Relaxed point defects in Zn2AgAlO4 (Pmn21)

Each is one defect in a periodic cell, named by the atoms that it adds and removes. Nearby atoms may have rearranged, and its site needn't be the most stable one. Unless it was free, the lattice is the bulk crystal's, which may come from another functional.

O in place of one Ag atom (Ag7Al8O33Zn16, charge -1), loosely relaxed in r2SCAN:
64
Lattice="6.7183 5.4471 -5.3317 6.7183 -5.4471 -5.3317 -6.7183 5.4471 -5.3317" pbc="T T T"
O 6.844 4.147 -14.341
Zn 5.215 3.575 -13.428
Zn 8.459 3.61 -13.398
O 10.092 1.312 -11.697
O 3.431 6.839 -11.704
O 3.35 1.317 -11.629
O 5.34 3.623 -11.481
O 8.097 3.598 -11.465
O 1.404 9.059 -11.483
O 1.281 3.518 -11.369
O 6.715 0.758 -10.989
Zn 8.447 1.742 -10.771
Zn 1.721 7.215 -10.787
Zn 1.674 1.738 -10.653
Zn 5.035 1.812 -10.716
Al 6.723 4.432 -10.74
Ag 3.294 4.563 -10.713
O 6.608 -1.275 -8.968
O 6.709 4.126 -9.001
O 10.632 -0.606 -8.904
O 0.017 4.204 -8.921
O 4.74 1.823 -8.774
O 8.727 1.831 -8.832
O -1.955 1.938 -8.794
O -1.964 7.231 -8.771
O 2.011 7.246 -8.83
O 1.97 1.828 -8.719
O 3.375 4.689 -8.427
O 3.364 -0.733 -8.34
Al 10.122 1.011 -8.117
Zn 8.403 3.634 -8.097
Al 3.38 6.42 -8.076
Zn 8.083 -2.03 -7.989
Zn 4.982 -1.823 -8.021
Ag -0.054 0.92 -8.009
Al 3.368 1.008 -8.033
Ag 6.758 0.96 -7.992
Zn -1.67 3.705 -8.027
Zn 1.704 3.678 -7.988
Zn 5.028 3.651 -8.016
Ag 0.056 6.395 -7.97
O 9.538 -0.747 -7.833
O 3.375 1.254 -6.293
O 5.29 -1.816 -6.077
O 1.384 3.639 -6.077
O 5.359 3.593 -6.118
O -1.394 3.672 -6.088
O 6.711 -4.732 -5.674
O 0.026 0.737 -5.677
O 6.731 0.727 -5.666
Zn 5.001 -3.695 -5.404
Zn -1.641 1.82 -5.414
Zn 1.714 1.846 -5.418
Zn 5.032 1.826 -5.395
Al 6.726 4.407 -5.417
Al 0.013 4.455 -5.376
Al 6.679 -1.015 -5.337
Ag 3.315 -0.931 -5.287
Ag -3.387 4.537 -5.325
O 1.946 1.748 -3.457
O -1.956 1.808 -3.464
O 3.353 -0.728 -2.977
Al 3.356 1.014 -2.705
Ag -0.047 0.833 -2.646

O in place of one Ag atom (Ag7Al8O33Zn16, charge -3), relaxed in r2SCAN:
64
Lattice="6.7183 5.4471 -5.3317 6.7183 -5.4471 -5.3317 -6.7183 5.4471 -5.3317" pbc="T T T"
O 6.758 4.075 -14.207
Zn 8.482 3.462 -13.254
Zn 5.043 3.649 -13.308
O 3.358 4.577 -13.193
O 10.09 1.996 -12.181
O 3.36 6.817 -11.827
O 3.359 1.284 -11.533
O 1.388 9.127 -11.38
O 8.082 3.539 -11.318
O 1.358 3.553 -11.326
O 5.361 3.552 -11.328
Zn 1.663 7.192 -10.967
O 6.741 0.695 -10.915
Zn 8.633 1.602 -10.705
Ag 3.36 4.671 -10.712
Zn 1.654 1.753 -10.613
Zn 5.066 1.752 -10.616
Al -0.004 4.4 -10.618
Al 6.727 4.396 -10.623
Al -0.032 9.841 -10.623
O 10.074 0.404 -10.107
O 1.923 7.211 -9.033
O 6.671 -1.374 -8.87
O 0.049 4.236 -8.861
O 6.674 4.234 -8.865
O 1.989 1.824 -8.667
O 4.729 1.824 -8.669
O -1.955 7.236 -8.672
O -1.876 1.92 -8.648
O 8.593 1.92 -8.648
O 3.358 -0.764 -8.267
Al 10.077 0.899 -8.345
O 3.359 4.738 -8.343
Al 3.361 6.508 -8.3
Zn 8.39 -1.798 -7.976
Ag -0.029 0.853 -7.991
Ag 6.746 0.852 -7.988
Al 3.36 0.973 -7.954
Zn -1.664 3.704 -7.997
Zn 8.384 3.704 -7.994
Zn 4.947 -1.995 -7.908
Zn 1.714 3.675 -7.923
Zn 5.006 3.675 -7.929
Ag 0.117 6.437 -7.865
Al -3.359 6.469 -7.947
O 3.361 1.206 -6.207
O -1.386 3.679 -6.051
O 5.354 -1.895 -5.976
O 1.359 3.539 -6.031
O 5.362 3.541 -6.037
O 0.06 0.68 -5.665
O 6.664 0.685 -5.66
O 6.696 -4.749 -5.584
Zn -1.659 1.744 -5.639
Zn 4.803 -3.846 -5.372
Zn 1.703 1.782 -5.297
Zn 5.018 1.785 -5.299
Al 0.031 4.391 -5.286
Ag 3.355 -1.051 -5.24
Ag -3.356 4.475 -5.227
O -1.92 1.759 -3.709
O 1.953 1.787 -3.338
O 3.36 -0.708 -2.925
Ag -0.122 0.988 -2.533

O in place of one Ag atom (Ag7Al8O33Zn16, charge -2, atomic moments summing to 0.9 μB), loosely relaxed in r2SCAN:
64
Lattice="6.7183 5.4471 -5.3317 6.7183 -5.4471 -5.3317 -6.7183 5.4471 -5.3317" pbc="T T T"
O 6.733 4.114 -14.229
Zn 8.418 3.539 -13.282
Zn 5.057 3.634 -13.323
O 3.359 4.603 -13.228
O 10.078 1.71 -11.933
O 3.36 6.819 -11.76
O 3.359 1.298 -11.565
O 1.36 3.559 -11.351
O 5.358 3.559 -11.351
O 1.393 9.122 -11.376
O 8.088 3.551 -11.35
O 6.754 0.699 -10.929
Zn 1.669 7.22 -10.863
Ag 3.359 4.637 -10.758
Zn 8.567 1.592 -10.664
Zn 1.653 1.749 -10.643
Zn 5.066 1.749 -10.643
Al -0.009 4.4 -10.641
Al 6.728 4.399 -10.641
O 10.076 0.233 -9.97
O 6.704 -1.334 -8.897
O 0.037 4.21 -8.886
O 6.681 4.211 -8.886
O 1.951 7.255 -8.92
O 1.987 1.801 -8.697
O 4.732 1.801 -8.697
O -1.914 1.936 -8.681
O 8.632 1.936 -8.68
O -1.961 7.251 -8.708
O 3.359 4.721 -8.392
O 3.359 -0.786 -8.261
Al 10.077 0.952 -8.244
Al 3.359 6.48 -8.2
Zn 5.018 -1.907 -7.95
Zn 8.38 -1.813 -7.991
Ag -0.031 0.895 -7.968
Ag 6.75 0.895 -7.968
Al 3.359 0.961 -7.973
Zn -1.664 3.721 -7.992
Zn 1.716 3.657 -7.966
Zn 5.003 3.657 -7.965
Zn 8.382 3.722 -7.992
Al -3.359 6.475 -7.979
Ag 0.063 6.405 -7.901
O 3.36 1.204 -6.228
O 1.364 3.55 -6.07
O 5.355 3.551 -6.07
O 5.349 -1.895 -6.018
O -1.392 3.675 -6.045
O 6.682 -4.747 -5.598
O 0.03 0.695 -5.649
O 6.69 0.695 -5.649
Zn -1.668 1.773 -5.532
Zn 4.87 -3.854 -5.332
Ag 3.359 -1.049 -5.262
Zn 1.702 1.789 -5.336
Zn 5.017 1.79 -5.336
Al 0.042 4.396 -5.316
Al 6.678 4.396 -5.316
Ag -3.358 4.519 -5.235
O -1.951 1.808 -3.588
O 1.962 1.803 -3.376
O 3.359 -0.705 -2.94
Ag -0.062 0.959 -2.57

O in place of one Zn atom (Ag8Al8O33Zn15, charge +2, atomic moments summing to 1.9 μB), loosely relaxed in r2SCAN:
64
Lattice="6.7183 5.4471 -5.3317 6.7183 -5.4471 -5.3317 -6.7183 5.4471 -5.3317" pbc="T T T"
O 6.733 4.316 -14.251
Zn 5.068 3.722 -13.372
Zn 8.353 3.683 -13.354
Al 3.436 6.43 -13.355
O 3.233 6.671 -11.61
O 3.376 1.116 -11.485
O 10.103 1.123 -11.504
O 5.31 3.502 -11.424
O 8.073 3.614 -11.383
O 1.345 3.651 -11.403
O 1.336 9.058 -11.405
O 6.731 0.742 -10.849
Zn 1.638 1.786 -10.815
Zn 5.043 1.726 -10.68
Zn 8.422 1.774 -10.686
Al 6.635 4.389 -10.674
Ag 3.38 4.467 -10.661
Zn 1.609 7.226 -10.665
O 6.702 -1.358 -8.876
O -0.028 4.23 -8.923
O 6.738 4.303 -8.901
O 1.891 1.849 -8.797
O 8.834 1.891 -8.772
O 4.782 1.88 -8.728
O -1.999 7.287 -8.67
O 1.973 7.28 -8.694
O -1.733 1.713 -8.574
O 10.103 -0.739 -8.462
O 3.4 4.703 -8.314
O 3.361 -0.686 -8.217
Al 3.359 1.07 -8.153
Zn 1.669 3.768 -8.094
Zn 8.475 -1.758 -8.024
Ag 6.841 0.948 -8.025
Zn -1.665 3.635 -7.999
Zn 5.104 3.695 -8.003
Zn 8.414 3.673 -8.02
Zn 5.015 -1.745 -7.932
Al -3.329 6.389 -7.919
Ag -0.004 6.382 -7.85
Al 3.336 6.432 -7.945
Ag 0.403 1.215 -7.414
O 3.355 1.67 -6.411
O 1.346 3.805 -6.167
O 2.159 0.883 -6.089
O 5.233 -1.848 -5.959
O -1.404 3.63 -6.034
O 5.312 3.652 -5.991
O 6.699 -4.676 -5.854
O -0.467 0.626 -5.705
O 6.649 0.737 -5.69
Ag 3.261 4.186 -5.559
Ag 3.317 -0.814 -5.38
Zn 5.07 -3.726 -5.253
Al 6.672 -1.002 -5.337
Zn -1.914 1.858 -5.323
Al -0.023 4.431 -5.291
Al 6.73 4.523 -5.347
Zn 5.128 1.838 -5.216
Ag -3.419 4.381 -5.237
O -2.004 1.836 -3.326
Ag 0.033 1.29 -3.057
O 1.978 1.795 -3.135
O 3.405 -0.77 -3.046

O in place of one Zn atom (Ag8Al8O33Zn15, charge -2), loosely relaxed in r2SCAN:
64
Lattice="6.7183 5.4471 -5.3317 6.7183 -5.4471 -5.3317 -6.7183 5.4471 -5.3317" pbc="T T T"
O 6.703 4.123 -14.316
Zn 5.019 3.631 -13.416
Zn 8.39 3.675 -13.384
O 3.43 1.115 -11.605
O 10.14 1.32 -11.604
O 3.205 6.779 -11.638
O 5.37 3.455 -11.508
O 1.289 9.084 -11.491
O 8.133 3.619 -11.447
O 1.422 3.865 -11.23
O 6.779 0.716 -11.007
Zn 1.654 1.84 -10.942
Zn 5.061 1.661 -10.772
Zn 8.431 1.778 -10.759
Al 6.689 4.337 -10.729
Ag 3.54 4.492 -10.652
Zn 1.588 7.307 -10.671
Al -0.035 4.555 -10.591
O 6.673 4.056 -8.996
O 6.736 -1.22 -8.911
O 2.018 1.832 -8.894
O 0.01 4.255 -8.865
O 4.785 1.821 -8.845
O 8.722 1.85 -8.811
O -2.23 7.306 -8.785
O -1.893 1.801 -8.689
O 2.023 7.27 -8.736
O 3.365 -0.783 -8.452
O 10.096 -0.68 -8.282
O 3.399 4.735 -8.343
Al 3.397 0.977 -8.167
Zn 1.727 3.627 -8.053
Zn 8.389 3.72 -8.124
Zn 5.049 -1.733 -7.984
Al 10.092 1.069 -8.04
Zn 5.04 3.637 -8.049
Ag -0.139 6.508 -8.001
Al 3.422 6.464 -8.003
Zn 8.379 -1.541 -7.864
Ag 6.742 1.032 -7.911
Zn -1.563 3.603 -7.943
Ag 0.282 1.029 -7.737
O 3.585 1.121 -6.469
O 1.421 3.706 -6.169
O 5.272 3.704 -6.091
O 5.313 -1.75 -6.01
O -1.33 3.589 -5.997
O -0.475 0.567 -5.708
O 6.695 -4.666 -5.63
O 6.632 0.843 -5.574
Zn -1.926 1.853 -5.359
Zn 4.902 1.895 -5.374
Ag -3.417 4.438 -5.41
Al 0.083 4.416 -5.354
Al 6.677 4.504 -5.389
Zn 5.083 -3.653 -5.33
Ag 3.456 -0.718 -5.212
Ag 3.244 4.405 -5.237
O 2.064 0.449 -4.247
Ag 0.326 1.331 -3.819
O -1.885 1.857 -3.365
O 3.486 -0.877 -2.814
Al 3.112 0.934 -2.746
O 1.653 1.976 -2.404

O in place of one Zn atom (Ag8Al8O33Zn15, charge -4), loosely relaxed in r2SCAN:
64
Lattice="6.7183 5.4471 -5.3317 6.7183 -5.4471 -5.3317 -6.7183 5.4471 -5.3317" pbc="T T T"
O 6.664 4.004 -14.275
Zn 4.898 3.591 -13.463
Zn 8.371 3.651 -13.416
Al 3.368 6.575 -13.329
O 3.554 1.392 -11.66
O 10.085 1.286 -11.602
O 3.323 6.81 -11.58
O 1.356 3.557 -11.494
O 5.32 3.641 -11.534
O 8.092 3.643 -11.482
O 1.347 8.989 -11.321
Zn 1.65 1.596 -10.979
O 6.792 0.841 -10.88
Al 6.678 4.47 -10.794
Zn 5.135 1.868 -10.746
Zn 8.471 1.874 -10.658
Ag 3.332 4.492 -10.734
Zn 1.654 7.197 -10.641
O 6.692 4.068 -9.088
O 6.663 -1.205 -8.974
O 0.068 4.121 -9.034
O 2.075 1.824 -8.94
O 4.816 1.829 -8.824
O -1.947 1.902 -8.687
O 8.735 2.006 -8.711
O -1.905 7.147 -8.733
O 1.946 7.217 -8.696
O 3.327 -0.748 -8.442
O 3.441 4.721 -8.413
O 10.071 -0.598 -8.267
Zn 8.379 -1.726 -8.097
Al 3.417 1.009 -8.146
Zn 1.752 3.574 -8.128
Zn 5.095 3.657 -8.072
Zn 5.005 -1.72 -8.039
Ag 0.152 0.921 -7.992
Ag 6.802 1.023 -7.988
Zn -1.578 3.727 -8.048
Zn 8.385 3.932 -7.988
Al 3.354 6.43 -7.996
Ag -0.037 6.28 -7.895
O 3.583 1.248 -6.455
O 1.357 4.006 -6.343
O 5.285 -1.822 -6.106
O 5.361 3.614 -6.137
O -1.386 3.715 -6.071
O -0.211 0.708 -5.803
O 6.752 0.679 -5.696
Ag -3.423 4.654 -5.472
Al 6.717 -1.066 -5.425
Zn -1.676 1.862 -5.435
Al 0.034 4.519 -5.394
O 6.594 -4.72 -5.287
Zn 4.991 -3.645 -5.322
Ag 3.197 -0.643 -5.323
Zn 5.054 1.729 -5.341
Al 6.688 4.428 -5.325
Ag 3.244 3.734 -5.235
O 2.325 2.246 -3.71
O -2.073 1.909 -3.461
O 3.542 -0.733 -3.114
Ag -0.155 1.179 -2.92
Al 3.17 1.025 -2.737
O 1.535 0.415 -2.056

O in place of one Zn atom (Ag8Al8O33Zn15, charge +3, atomic moments summing to 0.9 μB), loosely relaxed in r2SCAN:
64
Lattice="6.7183 5.4471 -5.3317 6.7183 -5.4471 -5.3317 -6.7183 5.4471 -5.3317" pbc="T T T"
O 6.732 4.345 -14.224
Zn 5.058 3.733 -13.37
Zn 8.36 3.685 -13.35
Al 3.441 6.44 -13.35
O 3.248 6.677 -11.59
O 3.373 1.043 -11.453
O 10.099 1.042 -11.487
O 5.305 3.496 -11.414
O 8.09 3.61 -11.377
O 1.343 3.658 -11.394
O 1.313 9.078 -11.385
O 6.734 0.746 -10.823
Zn 1.628 1.782 -10.819
Zn 5.045 1.722 -10.668
Zn 8.436 1.77 -10.675
Ag 3.363 4.434 -10.706
Al 6.645 4.38 -10.683
Zn 1.613 7.218 -10.649
Al -0.008 9.999 -10.648
O 6.702 -1.371 -8.859
O -0.04 4.254 -8.92
O 6.738 4.347 -8.902
O 1.886 1.853 -8.805
O 8.841 1.908 -8.76
O 4.781 1.891 -8.72
O -1.992 7.29 -8.656
O 1.98 7.283 -8.689
O -1.718 1.715 -8.558
O 10.105 -0.726 -8.468
O 3.357 -0.683 -8.271
O 3.392 4.687 -8.349
Al 3.355 1.069 -8.168
Zn 1.651 3.767 -8.12
Zn 8.483 -1.73 -8.023
Ag 6.844 0.955 -8.028
Zn -1.661 3.639 -8.005
Zn 5.115 3.708 -8.024
Zn 8.399 3.687 -8.031
Zn 5.001 -1.743 -7.93
Al -3.314 6.382 -7.908
Al 3.333 6.411 -7.944
Ag 0.009 6.398 -7.824
Ag 0.409 1.206 -7.456
O 3.322 1.693 -6.405
O 1.339 3.804 -6.17
O 2.146 0.938 -6.072
O 5.213 -1.844 -5.953
O -1.399 3.643 -6.012
O 5.306 3.658 -5.977
O 6.687 -4.662 -5.856
O -0.477 0.606 -5.761
O 6.663 0.739 -5.703
Ag 3.268 4.112 -5.656
Ag 3.325 -0.774 -5.391
Ag -3.413 4.278 -5.39
Al 6.658 -0.999 -5.336
Zn -1.882 1.84 -5.299
Al -0.011 4.442 -5.264
Zn 5.052 -3.72 -5.246
Zn 5.171 1.834 -5.187
O -2.003 1.823 -3.313
O 1.986 1.805 -3.082
O 3.402 -0.775 -3.037
Ag 0.034 1.308 -3.028

O in place of one Zn atom (Ag8Al8O33Zn15, charge +1, atomic moments summing to 0.9 μB), loosely relaxed in r2SCAN:
64
Lattice="6.7183 5.4471 -5.3317 6.7183 -5.4471 -5.3317 -6.7183 5.4471 -5.3317" pbc="T T T"
O 6.728 4.324 -14.259
Zn 5.062 3.731 -13.375
Zn 8.349 3.696 -13.343
O 3.255 6.682 -11.627
O 10.085 1.14 -11.502
O 3.379 1.155 -11.498
O 5.303 3.553 -11.431
O 8.049 3.61 -11.392
O 1.347 3.656 -11.43
O 1.355 9.057 -11.391
O 6.705 0.744 -10.886
Zn 1.647 1.805 -10.808
Zn 5.036 1.765 -10.685
Zn 8.398 1.777 -10.691
Zn 1.638 7.225 -10.663
Al 6.641 4.387 -10.646
Ag 3.348 4.472 -10.639
O 6.698 -1.315 -8.896
O -0.026 4.217 -8.939
O 6.742 4.198 -8.885
O 1.913 1.855 -8.821
O 8.794 1.87 -8.776
O 4.763 1.872 -8.739
O -2.002 7.294 -8.68
O 1.966 7.288 -8.693
O -1.792 1.717 -8.633
O 10.088 -0.74 -8.462
O 3.392 4.708 -8.308
O 3.357 -0.685 -8.219
Zn 8.447 -1.765 -8.055
Al 3.341 1.07 -8.137
Zn 1.667 3.732 -8.096
Zn 5.024 -1.742 -7.951
Ag 6.8 0.961 -8.005
Al 10.131 0.986 -8.044
Zn -1.656 3.611 -8.009
Zn 8.425 3.649 -8.001
Zn 5.086 3.682 -8.001
Al -3.326 6.396 -7.922
Ag -0.013 6.373 -7.876
Al 3.32 6.435 -7.936
Ag 0.352 1.198 -7.438
O 3.43 1.684 -6.405
O 1.346 3.798 -6.17
O 5.259 -1.84 -5.996
O 2.254 0.937 -6.034
O -1.407 3.616 -6.046
O 5.338 3.657 -6.001
O 6.708 -4.674 -5.9
O 6.677 0.738 -5.672
O -0.377 0.659 -5.531
Ag 3.274 4.184 -5.546
Al 6.682 -1.008 -5.353
Al 6.744 4.527 -5.353
Zn 5.062 -3.708 -5.287
Ag 3.306 -0.896 -5.312
Zn -1.896 1.844 -5.316
Al -0.031 4.433 -5.31
Zn 5.146 1.837 -5.224
Ag -3.397 4.425 -5.226
O -2.022 1.836 -3.313
Ag 0.016 1.213 -3.051
O 1.969 1.783 -3.141
O 3.405 -0.775 -2.982

O in place of one Zn atom (Ag8Al8O33Zn15, charge -1, atomic moments summing to 0.9 μB), loosely relaxed in r2SCAN:
64
Lattice="6.7183 5.4471 -5.3317 6.7183 -5.4471 -5.3317 -6.7183 5.4471 -5.3317" pbc="T T T"
O 6.701 4.136 -14.297
Zn 5.006 3.637 -13.415
Zn 8.396 3.664 -13.381
O 3.403 1.126 -11.605
O 10.144 1.326 -11.603
O 3.2 6.764 -11.638
O 5.344 3.475 -11.499
O 1.303 9.11 -11.464
O 8.131 3.633 -11.442
O 1.386 3.843 -11.24
O 6.776 0.717 -11.01
Zn 1.634 1.844 -10.918
Zn 5.057 1.665 -10.789
Zn 8.43 1.783 -10.763
Al 6.675 4.328 -10.73
Zn 1.59 7.311 -10.662
Ag 3.493 4.482 -10.638
Al -0.045 4.564 -10.576
O 6.685 4.097 -8.99
O 6.73 -1.231 -8.902
O 2.01 1.822 -8.867
O 4.783 1.829 -8.858
O 0.015 4.258 -8.851
O 8.718 1.849 -8.813
O -2.219 7.304 -8.776
O -1.893 1.794 -8.673
O 2.063 7.277 -8.741
O 3.37 -0.798 -8.489
O 10.079 -0.693 -8.305
O 3.401 4.726 -8.328
Al 3.406 0.958 -8.198
Zn 5.049 3.64 -8.054
Zn 8.373 3.69 -8.104
Zn 5.047 -1.736 -7.979
Al 10.082 1.054 -8.043
Zn 1.727 3.619 -8.029
Ag -0.108 6.519 -8.004
Al 3.451 6.458 -8.002
Zn 8.376 -1.557 -7.867
Ag 6.737 1.023 -7.917
Zn -1.557 3.599 -7.942
Ag 0.238 0.987 -7.776
O 3.657 1.059 -6.49
O 1.405 3.664 -6.141
O 5.287 3.695 -6.09
O 5.252 -1.703 -5.974
O -1.342 3.597 -5.987
O -0.45 0.586 -5.694
O 6.681 -4.651 -5.606
O 6.641 0.849 -5.571
Ag -3.392 4.413 -5.469
Zn -1.944 1.85 -5.358
Zn 4.929 1.905 -5.358
Al 6.674 4.519 -5.372
Zn 5.071 -3.64 -5.317
Al 0.079 4.421 -5.342
Ag 3.254 4.416 -5.293
Ag 3.454 -0.661 -5.213
O 2.119 0.52 -4.263
Ag 0.356 1.341 -3.878
O -1.826 1.836 -3.36
O 3.477 -0.887 -2.853
Al 3.12 0.944 -2.739
O 1.608 1.945 -2.411

O in place of one Zn atom (Ag8Al8O33Zn15, charge -3, atomic moments summing to 0.9 μB), loosely relaxed in r2SCAN:
64
Lattice="6.7183 5.4471 -5.3317 6.7183 -5.4471 -5.3317 -6.7183 5.4471 -5.3317" pbc="T T T"
O 6.688 4.05 -14.272
Zn 4.962 3.651 -13.42
Zn 8.387 3.66 -13.398
O 3.554 1.396 -11.654
O 10.088 1.304 -11.608
O 3.322 6.774 -11.613
O 1.371 3.556 -11.486
O 8.078 3.646 -11.466
O 5.31 3.655 -11.499
O 1.321 8.989 -11.352
O 6.767 0.835 -10.951
Zn 1.656 1.61 -10.944
Al 6.675 4.478 -10.767
Zn 8.452 1.848 -10.697
Zn 5.127 1.875 -10.717
Ag 3.323 4.499 -10.692
Zn 1.685 7.214 -10.647
O 6.672 -1.189 -8.977
O 6.683 4.127 -9.043
O 0.071 4.155 -9.014
O 2.073 1.835 -8.927
O 4.822 1.839 -8.796
O -2.022 7.257 -8.794
O -1.926 1.873 -8.69
O 8.742 1.985 -8.746
O 1.965 7.234 -8.704
O 3.339 -0.736 -8.432
O 3.434 4.727 -8.39
O 10.072 -0.632 -8.335
Zn 8.378 -1.654 -8.072
Al 3.415 1.02 -8.123
Zn 1.75 3.601 -8.115
Zn 5.011 -1.726 -8.045
Ag 6.813 1.03 -7.993
Al 10.091 1.101 -8.032
Zn -1.567 3.693 -8.04
Zn 5.084 3.668 -8.038
Zn 8.409 3.878 -8.01
Ag -0.094 6.356 -7.966
Al 3.373 6.443 -7.997
Ag 0.178 0.956 -7.949
O 3.561 1.259 -6.422
O 1.343 3.937 -6.304
O 5.307 -1.821 -6.112
O 5.312 3.621 -6.093
O -1.416 3.718 -6.064
O -0.208 0.72 -5.765
O 6.782 0.678 -5.692
Ag -3.463 4.653 -5.461
O 6.594 -4.711 -5.379
Al 6.729 -1.067 -5.414
Zn 5.117 1.708 -5.395
Zn -1.699 1.859 -5.442
Al 0.011 4.521 -5.403
Zn 4.99 -3.643 -5.328
Ag 3.228 -0.697 -5.341
Al 6.672 4.437 -5.332
Ag 3.144 3.521 -5.194
O 2.128 2.146 -3.647
O -2.018 1.89 -3.449
O 3.572 -0.738 -3.123
Ag 0.02 1.219 -3.074
Al 3.203 0.996 -2.717
O 1.578 0.383 -2.062

O in place of one Al atom (Ag8Al7O33Zn16, charge +1, atomic moments summing to 1.9 μB), loosely relaxed in r2SCAN:
64
Lattice="6.7183 5.4471 -5.3317 6.7183 -5.4471 -5.3317 -6.7183 5.4471 -5.3317" pbc="T T T"
O 6.712 4.143 -14.228
Zn 5.04 3.671 -13.28
Zn 8.385 3.673 -13.281
O 3.333 1.343 -11.587
O 10.094 1.345 -11.587
O 3.344 6.697 -11.578
O 1.415 9.187 -11.421
O 6.715 0.758 -11.252
O 5.294 3.629 -11.339
O 8.13 3.631 -11.34
Zn 5.079 1.765 -10.676
Zn 8.349 1.768 -10.677
Ag 3.178 4.441 -10.669
Al 6.712 4.435 -10.668
Zn 1.677 1.705 -10.617
Zn 1.794 7.403 -10.646
Al -0.008 9.876 -10.649
O 6.713 -1.074 -9.006
O 6.712 4.193 -8.925
O -2.058 1.849 -8.712
O 2.046 1.849 -8.712
O 4.855 1.759 -8.692
O 8.569 1.76 -8.692
O -2.029 7.309 -8.681
O 2.015 7.31 -8.68
O -0.007 4.173 -8.536
Ag -0.007 6.311 -8.452
Zn 5.04 -1.793 -8.268
Zn 8.388 -1.79 -8.268
O 3.373 -0.753 -8.264
O 10.054 -0.752 -8.264
O 3.379 4.72 -8.334
Ag -0.006 1.008 -8.011
Al 3.419 0.999 -7.992
Al 10.005 1 -7.992
Zn 5.051 3.643 -8.046
Zn 8.374 3.644 -8.047
Zn -1.76 3.666 -7.967
Zn 1.748 3.669 -7.972
Al 3.398 6.461 -7.998
Ag 6.713 0.706 -7.515
O 5.517 -2.031 -6.289
O 7.909 -2.03 -6.289
O 3.359 1.25 -6.247
O 5.287 3.739 -6.088
O -1.425 3.599 -6.007
O 1.413 3.6 -6.011
O 6.712 -1.29 -5.918
O -0.007 0.716 -5.701
O 6.713 -4.71 -5.547
Al -0.006 4.492 -5.461
O 6.711 1.231 -5.41
Zn -1.668 1.731 -5.395
Zn 1.654 1.734 -5.395
Zn 5.032 -3.743 -5.286
Ag 3.527 -1.006 -5.339
Zn 4.909 1.954 -5.315
Ag -3.351 4.589 -5.27
Ag 3.336 4.592 -5.271
O -1.94 1.794 -3.439
O 1.927 1.796 -3.438
O 3.329 -0.729 -3.002
Al 3.306 1.012 -2.666
Ag -0.006 0.873 -2.548

O in place of one Al atom (Ag8Al7O33Zn16, charge +3), loosely relaxed in r2SCAN:
64
Lattice="6.7183 5.4471 -5.3317 6.7183 -5.4471 -5.3317 -6.7183 5.4471 -5.3317" pbc="T T T"
O 6.715 4.203 -14.243
Zn 5.037 3.631 -13.393
Zn 8.361 3.611 -13.383
Al 3.35 6.364 -13.244
O 3.401 1.148 -11.666
O 10.119 1.427 -11.625
O 3.357 6.672 -11.516
O 1.633 3.502 -11.411
O 5.274 3.645 -11.402
O 8.046 3.635 -11.417
O 1.426 9.142 -11.38
Zn 1.614 7.222 -10.775
Zn 1.724 1.694 -10.722
Zn 4.933 1.837 -10.71
Zn 8.493 1.878 -10.659
Al 6.676 4.479 -10.689
Al 0.007 9.903 -10.662
O 6.727 0.822 -10.609
Ag 3.309 4.413 -10.578
O -0.15 4.262 -10.462
O -0.087 4.036 -9.034
O 6.746 -1.331 -8.902
O 6.711 4.143 -8.949
O -1.869 7.192 -8.782
O 1.901 7.204 -8.776
O -2.022 1.775 -8.655
O 2.038 1.787 -8.742
O 4.747 1.798 -8.682
O 8.694 1.792 -8.649
Ag 6.718 1.142 -8.356
O 10.071 -0.794 -8.323
O 3.391 4.743 -8.303
O 3.414 -0.807 -8.111
Zn 1.778 3.627 -8.069
Zn 5.11 -1.802 -8.02
Zn 8.396 -1.843 -7.999
Ag 0.03 1.013 -8.006
Zn -1.834 3.608 -7.968
Zn 5.062 3.725 -7.972
Zn 8.384 3.729 -7.985
Al 3.357 6.497 -8.035
Al 3.367 0.964 -7.927
Ag 0.008 6.387 -7.832
O 6.702 1.103 -6.334
O 3.35 1.299 -6.208
O 1.339 3.694 -6.161
O -1.412 3.706 -6.072
O 5.296 3.714 -6.039
O 5.423 -1.788 -5.683
O -0.023 0.778 -5.677
O 6.725 -4.688 -5.62
Ag 3.338 -0.995 -5.46
Zn 1.653 1.841 -5.373
Zn 5.095 1.813 -5.435
Zn -1.688 1.824 -5.35
Al -0.005 4.448 -5.306
Ag 3.313 4.563 -5.292
Zn 5.034 -3.828 -5.245
Ag -3.379 4.505 -5.142
O 2.011 1.817 -3.447
O -1.966 1.866 -3.393
O 3.334 -0.774 -3.149
Al 3.396 0.967 -2.775
Ag 0.035 0.947 -2.632
